Relaxed structures: Ag2AsOF5

In Ag2AsOF5, one O atom in 4 was replaced by N, S or Se. All runs used one cell of 36 atoms, in which the atoms and the lattice relaxed.

Ag2AsOF5 (Imm2), relaxed in HSE06:
{"group": "Imm2", "cell": {"a": 6.358, "b": 7.854, "c": 6.505}, "sites": [["Ag", "4d", 0, 0.2412, 0.0036], ["As", "2a", 0, 0, 0.4328], ["F", "2a", 0, 0, 0.7051], ["F", "4c", 0.2173, 0.5, 0.9557], ["F", "4d", 0, 0.2232, 0.4546], ["O", "2a", 0, 0, 0.1733]]}

N substituting for O in Ag2AsOF5 (Imm2), 1 in 4, spin-polarized, relaxed in HSE06:
{"group": "Fmm2", "cell": {"a": 12.673, "b": 15.638, "c": 13.212}, "sites": [["Ag", "8c", 0, 0.1201, 0.4835], ["Ag", "8c", 0, 0.1224, 0.0027], ["Ag", "16e", 0.2406, 0.13, 0.7462], ["As", "4a", 0, 0, 0.2752], ["As", "4a", 0, 0, 0.7921], ["As", "8b", 0.25, 0.25, 0.0338], ["F", "4a", 0, 0, 0.1417], ["F", "4a", 0, 0, 0.6594], ["F", "8b", 0.25, 0.25, 0.3998], ["F", "8c", 0, 0.1124, 0.2619], ["F", "8c", 0, 0.1125, 0.7822], ["F", "8d", 0.1416, 0, 0.2694], ["F", "8d", 0.1427, 0, 0.7813], ["F", "16e", 0.1081, 0.2441, 0.5227], ["F", "16e", 0.2422, 0.1382, 0.0234], ["N", "4a", 0, 0, 0.4127], ["O", "4a", 0, 0, 0.9196], ["O", "8b", 0.25, 0.25, 0.1617]]}

N substituting for O in Ag2AsOF5 (Imm2), 1 in 4, spin-polarized, relaxed in PBEsol:
{"group": "Fmm2", "cell": {"a": 12.519, "b": 15.314, "c": 12.945}, "sites": [["Ag", "8c", 0, 0.1203, 0.4814], ["Ag", "8c", 0, 0.1246, 0.0032], ["Ag", "16e", 0.2422, 0.128, 0.745], ["As", "4a", 0, 0, 0.2762], ["As", "4a", 0, 0, 0.7933], ["As", "8b", 0.25, 0.25, 0.0331], ["F", "4a", 0, 0, 0.1384], ["F", "4a", 0, 0, 0.6569], ["F", "8b", 0.25, 0.25, 0.3953], ["F", "8c", 0, 0.1159, 0.7835], ["F", "8c", 0, 0.1161, 0.2619], ["F", "8d", 0.1461, 0, 0.2695], ["F", "8d", 0.147, 0, 0.7834], ["F", "16e", 0.1037, 0.2419, 0.5227], ["F", "16e", 0.2395, 0.135, 0.0228], ["N", "4a", 0, 0, 0.4174], ["O", "4a", 0, 0, 0.925], ["O", "8b", 0.25, 0.25, 0.1651]]}

N substituting for O in Ag2AsOF5 (Imm2), 1 in 4, spin-polarized, relaxed in r2SCAN:
{"group": "Fmm2", "cell": {"a": 12.38, "b": 15.639, "c": 12.721}, "sites": [["Ag", "8c", 0, 0.1199, 0.4862], ["Ag", "8c", 0, 0.1242, 0.005], ["Ag", "16e", 0.2426, 0.1292, 0.7517], ["As", "4a", 0, 0, 0.2748], ["As", "4a", 0, 0, 0.7906], ["As", "8b", 0.25, 0.25, 0.0337], ["F", "4a", 0, 0, 0.1358], ["F", "4a", 0, 0, 0.6523], ["F", "8b", 0.25, 0.25, 0.3937], ["F", "8c", 0, 0.1132, 0.7798], ["F", "8c", 0, 0.1132, 0.26], ["F", "8d", 0.1456, 0, 0.2683], ["F", "8d", 0.1465, 0, 0.7797], ["F", "16e", 0.1042, 0.2431, 0.5221], ["F", "16e", 0.2406, 0.1377, 0.0218], ["N", "4a", 0, 0, 0.4174], ["O", "4a", 0, 0, 0.9231], ["O", "8b", 0.25, 0.25, 0.1665]]}

S substituting for O in Ag2AsOF5 (Imm2), 1 in 4, relaxed in HSE06:
{"group": "Fmm2", "cell": {"a": 12.681, "b": 16.04, "c": 13.381}, "sites": [["Ag", "8c", 0, 0.1176, 0.9963], ["Ag", "8c", 0, 0.1373, 0.4906], ["Ag", "16e", 0.2426, 0.1291, 0.7445], ["As", "4a", 0, 0, 0.2633], ["As", "4a", 0, 0, 0.7873], ["As", "8b", 0.25, 0.25, 0.0404], ["F", "4a", 0, 0, 0.1314], ["F", "4a", 0, 0, 0.6569], ["F", "8b", 0.25, 0.25, 0.4085], ["F", "8c", 0, 0.1095, 0.2534], ["F", "8c", 0, 0.1098, 0.7781], ["F", "8d", 0.1419, 0, 0.2514], ["F", "8d", 0.1426, 0, 0.7772], ["F", "16e", 0.1081, 0.2426, 0.0294], ["F", "16e", 0.2412, 0.141, 0.5306], ["O", "4a", 0, 0, 0.9134], ["O", "8b", 0.25, 0.25, 0.1669], ["S", "4a", 0, 0, 0.4263]]}

S substituting for O in Ag2AsOF5 (Imm2), 1 in 4, relaxed in PBEsol:
{"group": "Fmm2", "cell": {"a": 12.533, "b": 15.736, "c": 13.125}, "sites": [["Ag", "8c", 0, 0.1194, 0.9955], ["Ag", "8c", 0, 0.1377, 0.4893], ["Ag", "16e", 0.2433, 0.1273, 0.7433], ["As", "4a", 0, 0, 0.2638], ["As", "4a", 0, 0, 0.7874], ["As", "8b", 0.25, 0.25, 0.0402], ["F", "4a", 0, 0, 0.1282], ["F", "4a", 0, 0, 0.6535], ["F", "8b", 0.25, 0.25, 0.4047], ["F", "8c", 0, 0.1129, 0.2538], ["F", "8c", 0, 0.1129, 0.7784], ["F", "8d", 0.1463, 0, 0.2517], ["F", "8d", 0.1468, 0, 0.7782], ["F", "16e", 0.1039, 0.2428, 0.0299], ["F", "16e", 0.2415, 0.1379, 0.5307], ["O", "4a", 0, 0, 0.9174], ["O", "8b", 0.25, 0.25, 0.1709], ["S", "4a", 0, 0, 0.431]]}

S substituting for O in Ag2AsOF5 (Imm2), 1 in 4, relaxed in r2SCAN:
{"group": "Fmm2", "cell": {"a": 12.373, "b": 16.014, "c": 12.895}, "sites": [["Ag", "8c", 0, 0.1196, 0.9961], ["Ag", "8c", 0, 0.1363, 0.494], ["Ag", "16e", 0.245, 0.129, 0.7529], ["As", "4a", 0, 0, 0.2598], ["As", "4a", 0, 0, 0.7848], ["As", "8b", 0.25, 0.25, 0.0416], ["F", "4a", 0, 0, 0.123], ["F", "4a", 0, 0, 0.6492], ["F", "8b", 0.25, 0.25, 0.4035], ["F", "8c", 0, 0.1105, 0.2489], ["F", "8c", 0, 0.1107, 0.7747], ["F", "8d", 0.146, 0, 0.2471], ["F", "8d", 0.1465, 0, 0.775], ["F", "16e", 0.1042, 0.243, 0.03], ["F", "16e", 0.2414, 0.1404, 0.5304], ["O", "4a", 0, 0, 0.9156], ["O", "8b", 0.25, 0.25, 0.173], ["S", "4a", 0, 0, 0.4287]]}

Se substituting for O in Ag2AsOF5 (Imm2), 1 in 4, relaxed in HSE06:
{"group": "Fmm2", "cell": {"a": 12.676, "b": 16.178, "c": 13.503}, "sites": [["Ag", "8c", 0, 0.1162, 0.9938], ["Ag", "8c", 0, 0.1435, 0.4919], ["Ag", "16e", 0.2433, 0.1286, 0.7429], ["As", "4a", 0, 0, 0.258], ["As", "4a", 0, 0, 0.7862], ["As", "8b", 0.25, 0.25, 0.0431], ["F", "4a", 0, 0, 0.1275], ["F", "4a", 0, 0, 0.6571], ["F", "8b", 0.25, 0.25, 0.4126], ["F", "8c", 0, 0.1089, 0.2483], ["F", "8c", 0, 0.1089, 0.7773], ["F", "8d", 0.1425, 0, 0.2462], ["F", "8d", 0.1426, 0, 0.7763], ["F", "16e", 0.1084, 0.2382, 0.0323], ["F", "16e", 0.2355, 0.1423, 0.5337], ["O", "4a", 0, 0, 0.9112], ["O", "8b", 0.25, 0.25, 0.1686], ["Se", "4a", 0, 0, 0.4302]]}

Se substituting for O in Ag2AsOF5 (Imm2), 1 in 4, relaxed in PBEsol:
{"group": "Fmm2", "cell": {"a": 12.526, "b": 15.883, "c": 13.24}, "sites": [["Ag", "8c", 0, 0.1176, 0.9925], ["Ag", "8c", 0, 0.1444, 0.491], ["Ag", "16e", 0.2447, 0.1267, 0.7416], ["As", "4a", 0, 0, 0.2588], ["As", "4a", 0, 0, 0.7856], ["As", "8b", 0.25, 0.25, 0.0432], ["F", "4a", 0, 0, 0.1247], ["F", "4a", 0, 0, 0.6528], ["F", "8b", 0.25, 0.25, 0.4091], ["F", "8c", 0, 0.1118, 0.7768], ["F", "8c", 0, 0.1122, 0.249], ["F", "8d", 0.1467, 0, 0.7764], ["F", "8d", 0.1471, 0, 0.2467], ["F", "16e", 0.1043, 0.2376, 0.0331], ["F", "16e", 0.2349, 0.1392, 0.534], ["O", "4a", 0, 0, 0.9146], ["O", "8b", 0.25, 0.25, 0.1728], ["Se", "4a", 0, 0, 0.4355]]}

Se substituting for O in Ag2AsOF5 (Imm2), 1 in 4, relaxed in r2SCAN:
{"group": "Fmm2", "cell": {"a": 12.363, "b": 16.115, "c": 13.009}, "sites": [["Ag", "8c", 0, 0.1187, 0.991], ["Ag", "8c", 0, 0.1421, 0.4967], ["Ag", "16e", 0.2471, 0.1287, 0.7536], ["As", "4a", 0, 0, 0.2517], ["As", "4a", 0, 0, 0.7819], ["As", "8b", 0.25, 0.25, 0.0461], ["F", "4a", 0, 0, 0.1165], ["F", "4a", 0, 0, 0.6475], ["F", "8b", 0.25, 0.25, 0.4093], ["F", "8c", 0, 0.11, 0.7719], ["F", "8c", 0, 0.1101, 0.2412], ["F", "8d", 0.1466, 0, 0.7724], ["F", "8d", 0.1467, 0, 0.2392], ["F", "16e", 0.1045, 0.2383, 0.0347], ["F", "16e", 0.2351, 0.1414, 0.5353], ["O", "4a", 0, 0, 0.9116], ["O", "8b", 0.25, 0.25, 0.1764], ["Se", "4a", 0, 0, 0.4302]]}
